Relaxed point defects in Ba4Sb4Se11 (Pnnm)

Each is one defect in a periodic cell, named by the atoms that it adds and removes. Nearby atoms may have rearranged, and its site needn't be the most stable one. Unless it was free, the lattice is the bulk crystal's, which may come from another functional.

Ba in place of one Se atom (Ba17Sb16Se43, charge +2), loosely relaxed in r2SCAN+rVV10:
76
Lattice="-8.901 0 0 0 0 -9.2316 0 -28.0168 0" pbc="T T T"
Se -3.614 -27.225 -9.178
Sb -3.391 -23.622 -9.214
Sb -3.482 -12.131 -9.159
Se -2.71 -6.959 -9.167
Se -1.818 -3.426 -9.174
Sb -8.582 -1.941 -9.21
Sb -5.717 -4.512 -9.06
Se -5.769 -10.763 -8.967
Se -7.066 -6.775 -8.972
Se -0.486 -12.721 -8.756
Se -3.973 -14.185 -7.585
Se -1.676 -24.798 -7.383
Se -0.397 -18.976 -7.251
Se -7.297 -3.176 -7.29
Ba -8.164 -9.578 -7.203
Ba -8.348 -22.208 -6.979
Ba -5.916 -26.347 -6.898
Ba -3.924 -19.853 -6.944
Ba -1.163 -15.79 -6.925
Se -2.573 -10.709 -6.772
Ba -4.643 -8.053 -6.756
Ba -0.714 -5.488 -6.843
Ba -3.176 -1.566 -6.84
Se -4.811 -23.126 -6.689
Ba -6.868 -13.344 -6.668
Se -6.2 -17.071 -6.62
Se -4.145 -4.826 -6.555
Se -0.106 -28.014 -6.433
Sb -3.801 -12.079 -4.927
Sb -7.832 -18.419 -4.809
Se -6.038 -10.627 -4.767
Se -7.661 -24.682 -4.658
Se -1.861 -21.313 -4.658
Se -6.471 -20.553 -4.709
Se -2.741 -17.545 -4.719
Sb -4.803 -15.995 -4.692
Se -7.127 -6.898 -4.708
Se -3.64 -27.166 -4.59
Sb -0.86 -26.171 -4.556
Sb -3.25 -23.486 -4.62
Se -0.702 -13.223 -4.642
Sb -5.857 -4.573 -4.605
Sb -8.231 -1.705 -4.568
Se -5.457 -0.827 -4.589
Se -2.369 -7.386 -4.484
Se -1.412 -3.273 -4.496
Sb -1.024 -9.525 -4.186
Se -7.981 -14.937 -4.113
Se -6.055 -17.228 -2.803
Se -2.807 -10.829 -2.84
Se -0.076 -27.998 -2.712
Se -4.873 -23.093 -2.625
Se -4.304 -4.974 -2.586
Ba -3.849 -19.897 -2.37
Ba -5.86 -26.301 -2.333
Ba -8.327 -22.152 -2.331
Ba -1.516 -15.709 -2.283
Ba -3.22 -1.621 -2.297
Ba -7.435 -12.277 -2.202
Ba -5.042 -8.177 -2.19
Ba -0.648 -5.663 -2.218
Se -0.349 -18.91 -2.121
Se -4.345 -13.926 -1.987
Se -8.631 -8.988 -1.967
Se -1.643 -24.757 -1.945
Se -7.275 -3.282 -1.773
Sb -5.138 -15.853 -0.335
Sb -1.724 -9.315 -0.257
Sb -7.714 -18.506 -0.082
Se -3.121 -17.419 -0.084
Se -8.091 -14.689 -0.108
Sb -0.362 -25.964 -0.045
Se -7.182 -24.422 -0.032
Se -2.052 -21.449 -0.007
Se -6.317 -20.649 -0.04
Se -5.42 -0.78 0

Ba in place of one Se atom (Ba17Sb16Se43, charge +4), loosely relaxed in r2SCAN+rVV10:
76
Lattice="-8.901 0 0 0 0 -9.2316 0 -28.0168 0" pbc="T T T"
Sb -0.313 -25.954 -9.176
Sb -7.692 -18.497 -9.198
Se -8.051 -14.661 -9.212
Se -0.946 -12.927 -9.171
Sb -1.102 -9.852 -9.23
Se -2.922 -7.181 -9.216
Sb -5.315 -15.821 -9.088
Se -5.86 -10.697 -9.121
Se -6.772 -6.302 -9.031
Ba -6.91 -3.163 -7.507
Se -1.614 -24.714 -7.308
Se -4.429 -13.993 -7.33
Se -0.425 -18.936 -7.244
Se -8.604 -9.163 -7.208
Ba -5.65 -26.217 -6.946
Ba -8.237 -22.045 -6.907
Ba -3.869 -19.792 -6.9
Ba -1.324 -15.732 -6.93
Ba -2.831 -1.569 -6.876
Ba -7.504 -12.432 -6.839
Ba -5.138 -8.32 -6.8
Ba -0.927 -6.127 -6.809
Se -4.743 -23.056 -6.583
Se -6.109 -17.225 -6.573
Se -2.858 -10.784 -6.419
Se -4.225 -4.703 -6.422
Se -8.72 -0.093 -6.44
Sb -0.806 -25.968 -5.124
Se -5.351 -0.833 -4.792
Se -7.576 -24.637 -4.702
Sb -4.817 -16 -4.689
Se -0.967 -13.251 -4.696
Se -1.142 -3.46 -4.697
Se -3.467 -27.269 -4.609
Sb -3.137 -23.421 -4.636
Se -1.819 -21.258 -4.573
Se -6.469 -20.531 -4.551
Se -2.73 -17.531 -4.625
Sb -1.187 -9.758 -4.569
Se -7.187 -6.796 -4.565
Sb -7.837 -18.372 -4.504
Se -8.049 -14.794 -4.462
Sb -4.114 -12.075 -4.531
Se -6.208 -10.522 -4.541
Se -2.498 -7.54 -4.475
Sb -5.904 -4.619 -4.38
Sb -8.069 -1.848 -4.289
Se -6.128 -17.149 -2.772
Se -4.016 -5.102 -2.742
Se -0.27 -0.043 -2.743
Se -4.83 -23.087 -2.619
Se -2.834 -10.795 -2.648
Ba -5.761 -26.297 -2.405
Ba -3.244 -1.811 -2.421
Ba -8.356 -22.083 -2.263
Ba -3.902 -19.726 -2.323
Ba -1.481 -15.599 -2.263
Ba -7.582 -12.368 -2.276
Ba -5.139 -8.393 -2.267
Ba -0.529 -5.875 -2.225
Se -0.354 -18.837 -2.047
Se -1.666 -24.85 -1.853
Se -8.534 -9.12 -1.935
Se -7.1 -3.137 -1.9
Se -4.562 -14.005 -1.82
Sb -8.578 -1.417 -0.628
Sb -3.45 -23.529 -0.304
Se -7.137 -24.471 -0.058
Sb -4.499 -5.092 -0.059
Se -5.319 -0.849 -0.099
Se -3.473 -27.343 -0.041
Se -2.055 -21.444 -0.045
Se -6.291 -20.67 -0.001
Se -3.21 -17.291 -0.017
Sb -3.814 -12.266 -0.01
Se -1.403 -3.317 -0.001

Ba in place of one Se atom (Ba17Sb16Se43, charge -2), loosely relaxed in r2SCAN+rVV10:
76
Lattice="-8.901 0 0 0 0 -9.2316 0 -28.0168 0" pbc="T T T"
Sb -7.649 -18.478 -9.227
Se -7.979 -14.872 -9.198
Sb -3.668 -12.155 -9.219
Sb -4.607 -4.769 -9.168
Sb -5.174 -15.785 -9.123
Se -0.855 -13.162 -9.113
Se -5.819 -10.698 -9.075
Sb -1.154 -9.649 -9.137
Se -2.616 -7.487 -9.116
Se -6.806 -6.218 -8.976
Se -1.132 -3.585 -8.78
Se -1.606 -24.661 -7.498
Ba -6.97 -2.982 -7.527
Se -4.359 -14.032 -7.297
Se -0.35 -18.946 -7.232
Ba -5.737 -26.343 -6.953
Ba -8.207 -22.195 -6.982
Se -8.557 -9.149 -7.014
Ba -3.791 -19.884 -6.932
Ba -1.281 -15.734 -6.92
Ba -7.439 -12.419 -6.837
Ba -5.133 -8.169 -6.779
Ba -2.898 -1.638 -6.848
Se -8.879 -0.078 -6.842
Se -4.721 -23.049 -6.707
Ba -0.872 -6.038 -6.653
Se -6.038 -17.275 -6.542
Se -2.822 -10.8 -6.365
Se -4.209 -4.948 -6.42
Sb -0.836 -26.214 -5.148
Se -5.451 -1.287 -4.915
Se -7.573 -24.577 -4.767
Se -3.436 -27.145 -4.675
Sb -3.151 -23.482 -4.705
Sb -4.789 -15.984 -4.662
Se -0.898 -13.245 -4.685
Se -1.776 -21.261 -4.649
Se -6.42 -20.554 -4.631
Sb -7.767 -18.397 -4.584
Se -2.688 -17.512 -4.617
Se -6.166 -10.501 -4.474
Sb -1.041 -9.608 -4.518
Se -7.258 -6.837 -4.468
Sb -5.977 -4.522 -4.454
Se -7.97 -14.779 -4.395
Sb -4.052 -12.013 -4.438
Se -2.556 -7.549 -4.385
Se -1.526 -3.444 -4.449
Sb -8.219 -1.922 -4.396
Se -8.812 -27.736 -3.082
Se -6.072 -17.215 -2.768
Se -4.77 -23.048 -2.677
Se -4.197 -5.04 -2.625
Ba -5.752 -26.277 -2.504
Se -2.85 -10.771 -2.491
Ba -3.821 -19.832 -2.366
Ba -8.273 -22.199 -2.346
Ba -3.434 -1.726 -2.334
Ba -1.414 -15.629 -2.24
Ba -7.591 -12.294 -2.174
Se -7.441 -3.118 -2.165
Se -0.303 -18.87 -2.07
Ba -5.17 -8.193 -2.121
Ba -0.621 -5.789 -2.118
Se -1.598 -24.705 -2.022
Se -8.513 -9.04 -1.917
Se -4.479 -14.019 -1.801
Sb -0.014 -1.367 -0.655
Sb -3.317 -23.65 -0.261
Sb -0.349 -25.991 -0.097
Se -7.127 -24.454 -0.105
Se -2.02 -21.43 -0.094
Se -6.168 -0.538 -0.131
Se -3.613 -27.497 -0.026
Se -6.245 -20.637 -0.043
Se -3.097 -17.325 -0.013

Ba in place of one Se atom (Ba17Sb16Se43, charge -4), loosely relaxed in r2SCAN+rVV10:
76
Lattice="-8.901 0 0 0 0 -9.2316 0 -28.0168 0" pbc="T T T"
Se -3.589 -27.241 -9.21
Sb -0.152 -26.01 -9.21
Se -6.978 -24.459 -9.227
Sb -3.167 -23.626 -9.176
Se -1.801 -21.478 -9.228
Se -6.074 -20.722 -9.225
Sb -5.822 -4.405 -9.185
Se -7.176 -6.602 -9.103
Se -1.989 -3.357 -9.146
Se -5.463 -0.722 -9.09
Se -6.314 -10.382 -8.992
Se -2.533 -7.281 -9.029
Se -4.288 -14.339 -7.374
Se -1.426 -24.772 -7.343
Ba -8.514 -8.967 -7.271
Se -7.451 -3.126 -7.323
Se -0.187 -18.963 -7.209
Ba -1.242 -15.688 -7.121
Ba -7.169 -12.885 -7.03
Ba -8.087 -22.167 -6.922
Ba -3.632 -19.808 -6.93
Ba -4.785 -8.149 -6.884
Ba -5.773 -26.31 -6.753
Se -2.828 -10.761 -6.814
Se -4.518 -23.126 -6.651
Ba -0.962 -5.358 -6.731
Se -4.302 -4.83 -6.673
Ba -3.246 -1.519 -6.67
Se -5.963 -17.376 -6.546
Se -0.1 -28.007 -6.386
Sb -4.189 -11.99 -4.888
Se -6.368 -10.455 -4.825
Se -7.303 -6.705 -4.752
Se -7.353 -24.548 -4.661
Sb -7.587 -18.467 -4.695
Se -2.558 -17.458 -4.699
Sb -4.713 -15.978 -4.679
Se -0.775 -13.19 -4.731
Sb -5.908 -4.479 -4.651
Se -3.378 -26.975 -4.567
Sb -2.984 -23.51 -4.558
Se -1.634 -21.298 -4.607
Se -6.239 -20.654 -4.641
Se -2.585 -7.425 -4.552
Sb -8.178 -1.823 -4.614
Sb -0.813 -26.147 -4.497
Se -7.938 -14.86 -4.495
Se -5.707 -0.895 -4.527
Sb -1.164 -9.593 -4.359
Se -1.768 -3.351 -4.393
Se -5.904 -17.398 -2.787
Se -0.046 -0.058 -2.728
Se -3.217 -10.82 -2.634
Se -4.589 -23.109 -2.544
Se -4.469 -5.002 -2.505
Ba -5.781 -26.302 -2.43
Ba -8.07 -22.16 -2.308
Ba -3.611 -19.823 -2.32
Ba -1.308 -15.639 -2.257
Ba -5.366 -8.268 -2.278
Ba -3.351 -1.585 -2.343
Ba -7.492 -12.374 -2.203
Se -8.733 -9.077 -2.25
Ba -0.918 -5.796 -2.234
Se -0.16 -18.989 -2.05
Se -4.43 -14.153 -2.031
Se -1.429 -24.788 -1.876
Se -7.531 -3.328 -1.827
Sb -1.764 -9.823 -0.35
Sb -5.121 -15.948 -0.15
Se -2.835 -17.473 -0.102
Se -7.783 -15.016 -0.126
Se -1.169 -12.958 -0.108
Sb -3.702 -12.185 -0.062
Sb -7.498 -18.513 -0.036
Sb -8.738 -1.904 -0.031

Ba in place of one Se atom (Ba17Sb16Se43, charge +3, atomic moments summing to 0.5 μB), loosely relaxed in r2SCAN+rVV10:
76
Lattice="-8.901 0 0 0 0 -9.2316 0 -28.0168 0" pbc="T T T"
Sb -0.334 -25.96 -9.172
Se -6.294 -20.689 -9.217
Sb -7.696 -18.5 -9.175
Se -8.056 -14.84 -9.21
Se -0.944 -13.143 -9.164
Sb -3.742 -12.275 -9.226
Sb -1.179 -9.586 -9.226
Sb -5.278 -15.82 -9.085
Se -5.82 -10.716 -9.116
Se -6.804 -6.262 -9.003
Ba -6.872 -3.114 -7.486
Se -1.615 -24.697 -7.304
Se -4.439 -14.001 -7.318
Se -0.426 -18.947 -7.218
Se -8.575 -9.136 -7.167
Ba -5.652 -26.215 -6.967
Ba -8.239 -22.043 -6.897
Ba -3.875 -19.783 -6.889
Ba -1.342 -15.721 -6.924
Ba -7.541 -12.441 -6.882
Ba -2.829 -1.563 -6.914
Ba -5.107 -8.316 -6.836
Ba -0.88 -6.137 -6.848
Se -4.761 -23.049 -6.579
Se -6.11 -17.24 -6.542
Se -4.172 -4.725 -6.456
Se -8.734 -0.059 -6.465
Se -2.845 -10.801 -6.418
Sb -0.811 -25.977 -5.126
Se -5.362 -0.833 -4.826
Se -7.58 -24.638 -4.706
Sb -4.817 -16.008 -4.665
Se -0.96 -13.248 -4.672
Se -1.181 -3.445 -4.714
Se -3.471 -27.269 -4.634
Sb -3.158 -23.428 -4.632
Se -1.833 -21.27 -4.562
Se -2.735 -17.548 -4.613
Sb -1.17 -9.73 -4.571
Se -7.145 -6.761 -4.588
Se -6.478 -20.54 -4.533
Sb -7.832 -18.364 -4.487
Se -8.037 -14.785 -4.463
Sb -4.126 -12.049 -4.52
Se -6.231 -10.521 -4.535
Se -2.506 -7.525 -4.507
Sb -5.848 -4.606 -4.407
Sb -8.081 -1.883 -4.295
Se -6.125 -17.17 -2.747
Se -4.028 -5.096 -2.693
Se -0.278 -0.048 -2.74
Se -4.845 -23.098 -2.609
Se -2.829 -10.79 -2.638
Ba -5.793 -26.309 -2.432
Ba -3.282 -1.817 -2.427
Ba -3.906 -19.728 -2.307
Ba -1.48 -15.607 -2.253
Ba -8.362 -22.079 -2.249
Ba -7.614 -12.373 -2.214
Ba -5.129 -8.372 -2.242
Ba -0.532 -5.902 -2.244
Se -0.351 -18.851 -2.028
Se -8.514 -9.07 -1.968
Se -7.114 -3.137 -1.975
Se -1.673 -24.838 -1.852
Se -4.56 -14.012 -1.799
Sb -8.578 -1.455 -0.647
Sb -3.458 -23.532 -0.297
Se -3.473 -27.309 -0.095
Se -7.147 -24.487 -0.068
Se -5.351 -0.771 -0.097
Se -2.062 -21.448 -0.032
Se -3.183 -17.315 -0.008
Se -2.737 -7.323 -0.011
Sb -4.59 -4.952 -0.032
Se -1.423 -3.315 -0.045

Ba in place of one Se atom (Ba17Sb16Se43, charge +1, atomic moments summing to 0.5 μB), loosely relaxed in r2SCAN+rVV10:
76
Lattice="-8.901 0 0 0 0 -9.2316 0 -28.0168 0" pbc="T T T"
Se -3.61 -27.225 -9.175
Sb -3.394 -23.613 -9.206
Se -2.776 -6.939 -9.178
Se -1.81 -3.438 -9.181
Sb -8.575 -1.958 -9.213
Sb -3.456 -12.048 -9.142
Sb -5.709 -4.548 -9.065
Se -5.764 -10.717 -8.989
Se -7.086 -6.781 -8.997
Se -0.47 -12.697 -8.749
Se -3.954 -14.194 -7.548
Se -1.672 -24.792 -7.377
Se -7.305 -3.194 -7.29
Se -0.411 -18.979 -7.221
Ba -8.202 -9.681 -7.24
Ba -8.348 -22.179 -6.971
Ba -5.914 -26.344 -6.899
Ba -3.926 -19.826 -6.924
Ba -1.173 -15.793 -6.921
Ba -0.715 -5.547 -6.864
Se -2.586 -10.724 -6.812
Ba -4.662 -8.084 -6.782
Ba -3.174 -1.584 -6.846
Se -4.816 -23.125 -6.686
Ba -6.826 -13.355 -6.658
Se -6.218 -17.082 -6.601
Se -4.137 -4.832 -6.572
Se -0.105 -28.013 -6.433
Sb -3.832 -12.12 -4.859
Sb -7.82 -18.409 -4.779
Se -6.039 -10.608 -4.774
Se -7.655 -24.679 -4.657
Se -6.475 -20.568 -4.69
Se -2.736 -17.525 -4.689
Sb -4.817 -15.982 -4.662
Se -0.696 -13.217 -4.662
Se -7.114 -6.846 -4.713
Se -3.636 -27.166 -4.591
Sb -0.852 -26.175 -4.555
Sb -3.263 -23.488 -4.608
Se -1.873 -21.322 -4.641
Sb -5.835 -4.546 -4.616
Sb -8.233 -1.723 -4.571
Se -5.455 -0.821 -4.594
Se -2.366 -7.383 -4.514
Se -1.413 -3.286 -4.507
Sb -0.996 -9.523 -4.239
Se -7.991 -14.94 -4.107
Se -6.082 -17.242 -2.778
Se -2.798 -10.817 -2.836
Se -0.074 -28.003 -2.715
Se -4.88 -23.088 -2.61
Se -4.299 -4.968 -2.583
Ba -3.865 -19.864 -2.356
Ba -5.859 -26.297 -2.332
Ba -8.329 -22.13 -2.319
Ba -3.22 -1.643 -2.301
Ba -1.529 -15.688 -2.25
Ba -7.404 -12.271 -2.209
Ba -5.047 -8.211 -2.23
Ba -0.641 -5.719 -2.23
Se -0.368 -18.918 -2.098
Se -8.56 -9.009 -2.077
Se -4.343 -13.924 -2.047
Se -1.642 -24.749 -1.946
Se -7.281 -3.29 -1.783
Sb -5.101 -15.791 -0.294
Sb -1.734 -9.29 -0.278
Sb -7.731 -18.494 -0.06
Se -3.121 -17.428 -0.057
Se -8.066 -14.69 -0.092
Sb -0.37 -25.962 -0.044
Se -7.188 -24.423 -0.027
Se -2.06 -21.445 -0.001
Se -6.319 -20.645 -0.028
Se -5.42 -0.776 -0.009

Ba in place of one Se atom (Ba17Sb16Se43, charge -1, atomic moments summing to 0.6 μB), loosely relaxed in r2SCAN+rVV10:
76
Lattice="-8.901 0 0 0 0 -9.2316 0 -28.0168 0" pbc="T T T"
Sb -7.662 -18.481 -9.218
Se -7.987 -14.877 -9.197
Sb -3.684 -12.208 -9.204
Sb -4.558 -4.772 -9.169
Sb -5.19 -15.811 -9.116
Se -0.87 -13.178 -9.12
Se -5.802 -10.708 -9.066
Sb -1.127 -9.645 -9.144
Se -2.6 -7.494 -9.137
Se -6.773 -6.202 -8.987
Se -1.117 -3.621 -8.813
Ba -6.95 -3.011 -7.567
Se -1.636 -24.678 -7.467
Se -4.379 -14.026 -7.3
Se -0.369 -18.937 -7.224
Ba -5.71 -26.273 -6.998
Ba -8.246 -22.16 -6.994
Se -8.532 -9.163 -7.025
Ba -3.811 -19.867 -6.932
Ba -1.294 -15.728 -6.918
Ba -2.889 -1.667 -6.904
Ba -7.465 -12.416 -6.839
Ba -5.106 -8.165 -6.791
Se -8.858 -0.048 -6.81
Se -4.771 -23.026 -6.693
Ba -0.854 -6.084 -6.69
Se -6.041 -17.263 -6.545
Se -2.828 -10.787 -6.365
Se -4.16 -4.904 -6.411
Sb -0.799 -26.189 -5.147
Se -5.412 -0.966 -4.892
Se -7.62 -24.603 -4.79
Se -3.465 -27.264 -4.682
Sb -3.193 -23.466 -4.704
Sb -4.785 -15.998 -4.654
Se -0.914 -13.253 -4.651
Se -1.803 -21.28 -4.637
Se -6.45 -20.552 -4.621
Sb -7.788 -18.389 -4.571
Se -2.696 -17.533 -4.619
Sb -4.081 -12.016 -4.452
Se -6.178 -10.491 -4.477
Sb -1.094 -9.662 -4.514
Se -7.197 -6.773 -4.48
Se -1.402 -3.394 -4.514
Se -7.974 -14.772 -4.429
Se -2.529 -7.548 -4.388
Sb -5.915 -4.535 -4.425
Sb -8.155 -1.89 -4.345
Se -8.844 -27.747 -3.053
Se -6.076 -17.211 -2.76
Se -4.822 -23.068 -2.664
Se -4.127 -5.071 -2.613
Ba -5.776 -26.296 -2.485
Se -2.838 -10.777 -2.529
Ba -3.854 -19.83 -2.359
Ba -8.315 -22.18 -2.333
Ba -3.459 -1.789 -2.298
Ba -1.412 -15.635 -2.244
Ba -7.586 -12.309 -2.171
Se -0.311 -18.87 -2.068
Ba -5.142 -8.218 -2.121
Ba -0.575 -5.822 -2.119
Se -7.39 -3.119 -2.144
Se -1.637 -24.732 -2.005
Se -8.484 -9.053 -1.92
Se -4.49 -14.015 -1.792
Sb -0.033 -1.383 -0.654
Sb -3.354 -23.637 -0.263
Sb -0.373 -26.001 -0.08
Se -7.163 -24.451 -0.118
Se -2.034 -21.44 -0.093
Se -6.157 -0.512 -0.133
Se -3.595 -27.507 -0.034
Se -6.267 -20.642 -0.039
Se -3.105 -17.332 -0.015

Sb in place of one Ba atom (Ba15Sb17Se44, charge +1), loosely relaxed in r2SCAN+rVV10:
76
Lattice="-8.901 0 0 0 0 -9.2316 0 -28.0168 0" pbc="T T T"
Se -3.549 -27.283 -9.178
Se -2.053 -21.46 -9.209
Se -6.318 -20.665 -9.206
Sb -7.738 -18.526 -9.207
Se -3.107 -17.378 -9.215
Sb -5.161 -15.838 -9.212
Se -6.938 -6.619 -9.218
Sb -5.629 -4.398 -9.198
Se -1.794 -3.578 -9.219
Sb -8.6 -2.043 -9.226
Se -0.604 -12.868 -9.082
Sb -3.681 -12.263 -9.089
Se -5.837 -10.785 -9.05
Se -1.641 -24.809 -7.351
Se -4.253 -14.121 -7.329
Se -8.537 -9.379 -7.272
Se -7.309 -3.261 -7.321
Se -0.42 -18.99 -7.182
Sb -7.686 -11.879 -7.043
Ba -5.834 -26.37 -6.907
Ba -8.325 -22.209 -6.922
Ba -3.888 -19.859 -6.865
Ba -1.147 -15.732 -6.93
Ba -5.027 -8.157 -6.936
Ba -0.633 -5.779 -6.944
Ba -3.117 -1.672 -6.882
Se -4.081 -4.93 -6.687
Se -4.791 -23.122 -6.645
Se -6.166 -17.238 -6.555
Se -2.817 -10.753 -6.535
Se -0.035 -0.027 -6.468
Se -0.629 -12.925 -5.114
Sb -4.081 -12.104 -4.776
Se -6.234 -10.619 -4.838
Se -7.599 -24.705 -4.656
Sb -4.91 -15.977 -4.668
Se -7.09 -6.722 -4.678
Sb -5.685 -4.53 -4.664
Se -3.563 -27.2 -4.614
Sb -0.785 -26.224 -4.636
Sb -3.243 -23.499 -4.584
Se -1.861 -21.322 -4.582
Se -6.491 -20.589 -4.591
Sb -7.838 -18.435 -4.636
Se -2.777 -17.464 -4.643
Se -2.457 -7.409 -4.615
Se -1.339 -3.335 -4.571
Sb -8.165 -1.772 -4.595
Se -5.374 -0.856 -4.622
Se -8.068 -14.702 -4.39
Sb -1.21 -9.623 -4.442
Se -6.209 -17.142 -2.754
Se -3.012 -10.728 -2.763
Se -0.009 0.001 -2.76
Se -4.853 -23.107 -2.565
Se -4.163 -4.894 -2.581
Ba -5.088 -8.066 -2.361
Ba -5.807 -26.34 -2.345
Ba -8.334 -22.2 -2.264
Ba -3.891 -19.845 -2.308
Ba -7.371 -12.36 -2.284
Ba -0.612 -5.802 -2.305
Ba -3.1 -1.644 -2.331
Ba -1.366 -15.771 -2.218
Se -8.497 -9.139 -2.127
Se -0.369 -18.965 -2.043
Se -1.635 -24.793 -1.912
Se -7.296 -3.255 -1.87
Se -4.332 -14.037 -1.807
Sb -1.223 -9.671 -0.188
Se -5.387 -0.796 -0.053
Sb -0.346 -25.999 -0.013
Se -7.157 -24.47 -0.017
Sb -3.357 -23.646 -0.01
Se -7.961 -14.742 -0.009
Se -2.531 -7.467 -0.021

Sb in place of one Ba atom (Ba15Sb17Se44, charge -1), loosely relaxed in r2SCAN+rVV10:
76
Lattice="-8.901 0 0 0 0 -9.2316 0 -28.0168 0" pbc="T T T"
Se -3.508 -27.277 -9.214
Se -1.909 -21.476 -9.202
Se -6.17 -20.65 -9.177
Se -2.852 -17.426 -9.209
Sb -7.616 -18.51 -9.136
Sb -5.107 -15.935 -9.067
Sb -3.806 -12.252 -9.12
Se -7.652 -14.651 -8.953
Se -6.134 -10.919 -8.967
Sb -8.034 -12.254 -7.635
Se -1.537 -24.797 -7.351
Se -8.855 -9.271 -7.351
Se -4.108 -14.165 -7.338
Se -7.368 -3.277 -7.345
Se -0.257 -19.054 -7.113
Ba -5.185 -8.182 -6.963
Ba -0.742 -5.92 -7.022
Ba -5.773 -26.36 -6.905
Ba -8.166 -22.19 -6.886
Ba -3.694 -19.814 -6.852
Ba -1.054 -15.803 -6.88
Ba -3.109 -1.695 -6.902
Se -4.166 -4.911 -6.678
Se -4.676 -23.13 -6.634
Se -5.956 -17.314 -6.504
Se -3 -10.791 -6.535
Se -0.007 -0.014 -6.484
Se -0.871 -13.318 -4.734
Sb -4.429 -11.958 -4.748
Se -6.43 -10.356 -4.738
Se -2.563 -7.469 -4.663
Se -7.186 -6.635 -4.701
Sb -5.798 -4.457 -4.702
Se -3.525 -27.202 -4.618
Sb -0.738 -26.244 -4.641
Se -7.54 -24.721 -4.647
Sb -3.144 -23.525 -4.566
Sb -4.725 -15.989 -4.634
Sb -1.298 -9.708 -4.553
Se -1.36 -3.335 -4.609
Sb -8.154 -1.827 -4.636
Se -5.362 -0.839 -4.639
Se -1.741 -21.368 -4.549
Se -6.32 -20.62 -4.539
Sb -7.673 -18.445 -4.507
Se -2.604 -17.495 -4.532
Se -7.985 -14.877 -4.312
Se -3.134 -10.76 -2.776
Se -8.883 -0.013 -2.785
Se -5.986 -17.232 -2.732
Se -4.25 -4.877 -2.646
Se -4.743 -23.133 -2.539
Ba -5.782 -26.357 -2.354
Ba -7.424 -12.371 -2.383
Ba -5.194 -8.108 -2.433
Ba -3.715 -19.784 -2.254
Ba -0.738 -5.856 -2.338
Ba -3.099 -1.673 -2.349
Ba -8.193 -22.144 -2.239
Ba -1.312 -15.562 -2.103
Se -8.735 -9.104 -2.107
Se -0.211 -18.908 -2.035
Se -1.524 -24.778 -1.899
Se -7.35 -3.247 -1.886
Se -4.411 -14.098 -1.744
Se -0.932 -12.35 -0.258
Sb -1.566 -9.49 -0.181
Se -2.874 -7.108 -0.082
Se -7.026 -6.608 -0.05
Sb -0.252 -26.005 -0.004
Se -7.061 -24.47 -0.012
Sb -3.245 -23.641 -0.021
Sb -5.625 -4.462 -0.021
Se -1.797 -3.536 -0.011
Sb -8.602 -2.007 -0.003
Se -5.37 -0.771 -0.04

Sb in place of one Ba atom (Ba15Sb17Se44, charge -3), loosely relaxed in r2SCAN+rVV10:
76
Lattice="-8.901 0 0 0 0 -9.2316 0 -28.0168 0" pbc="T T T"
Se -2.063 -21.465 -9.199
Se -6.311 -20.677 -9.188
Sb -7.739 -18.479 -9.2
Se -3.105 -17.427 -9.18
Sb -8.454 -2.051 -9.205
Se -3.554 -27.266 -9.144
Sb -5.169 -15.719 -9.137
Se -8.051 -14.706 -9.146
Sb -3.611 -11.911 -9.069
Se -5.956 -10.688 -9.094
Se -1.647 -24.795 -7.381
Sb -7.68 -11.925 -7.27
Se -0.407 -19.037 -7.189
Se -4.22 -14.193 -7.199
Se -7.364 -3.27 -7.19
Ba -0.668 -5.88 -6.994
Ba -5.846 -26.388 -6.913
Ba -8.309 -22.168 -6.917
Ba -3.871 -19.781 -6.853
Ba -1.219 -15.758 -6.924
Se -8.487 -9.305 -6.93
Ba -5.13 -8.255 -6.891
Ba -3.15 -1.735 -6.926
Se -2.899 -10.732 -6.686
Se -4.799 -23.137 -6.645
Se -0.044 -28.013 -6.488
Se -6.17 -17.321 -6.477
Se -4.099 -4.98 -6.534
Se -0.593 -12.999 -5.117
Se -7.583 -24.712 -4.658
Sb -3.861 -12.095 -4.664
Se -6.048 -10.696 -4.717
Se -2.389 -7.531 -4.654
Se -7.124 -6.66 -4.651
Sb -5.805 -4.456 -4.658
Sb -8.122 -1.919 -4.722
Se -3.524 -27.209 -4.648
Sb -0.744 -26.291 -4.59
Sb -3.252 -23.525 -4.581
Se -1.879 -21.345 -4.57
Se -6.471 -20.645 -4.572
Sb -7.779 -18.426 -4.602
Se -2.823 -17.422 -4.577
Sb -4.937 -15.853 -4.649
Se -1.372 -3.366 -4.646
Se -5.369 -0.853 -4.636
Sb -1.043 -9.732 -4.487
Se -8.105 -14.836 -4.367
Se -8.866 -0.003 -2.77
Se -6.226 -17.25 -2.746
Se -4.115 -4.941 -2.749
Se -4.852 -23.115 -2.563
Se -2.932 -10.781 -2.465
Ba -5.793 -26.357 -2.373
Ba -5.123 -8.263 -2.382
Ba -3.042 -1.677 -2.362
Ba -3.895 -19.746 -2.262
Ba -7.285 -12.471 -2.305
Se -8.507 -9.091 -2.298
Ba -0.628 -5.846 -2.324
Ba -8.308 -22.154 -2.248
Ba -1.386 -15.765 -2.112
Se -0.399 -19.012 -1.987
Se -1.641 -24.743 -1.912
Se -4.337 -14.15 -1.879
Se -7.288 -3.224 -1.912
Se -5.345 -0.838 -0.164
Sb -1.152 -9.463 -0.091
Sb -0.395 -26.051 -0.047
Se -7.181 -24.537 -0.031
Sb -3.357 -23.646 0.001
Se -0.582 -12.027 -0.003
Se -3.124 -6.899 -0.046
Se -6.946 -6.645 -0.018
Sb -5.017 -4.914 -0.041
Se -1.716 -3.52 -0.006
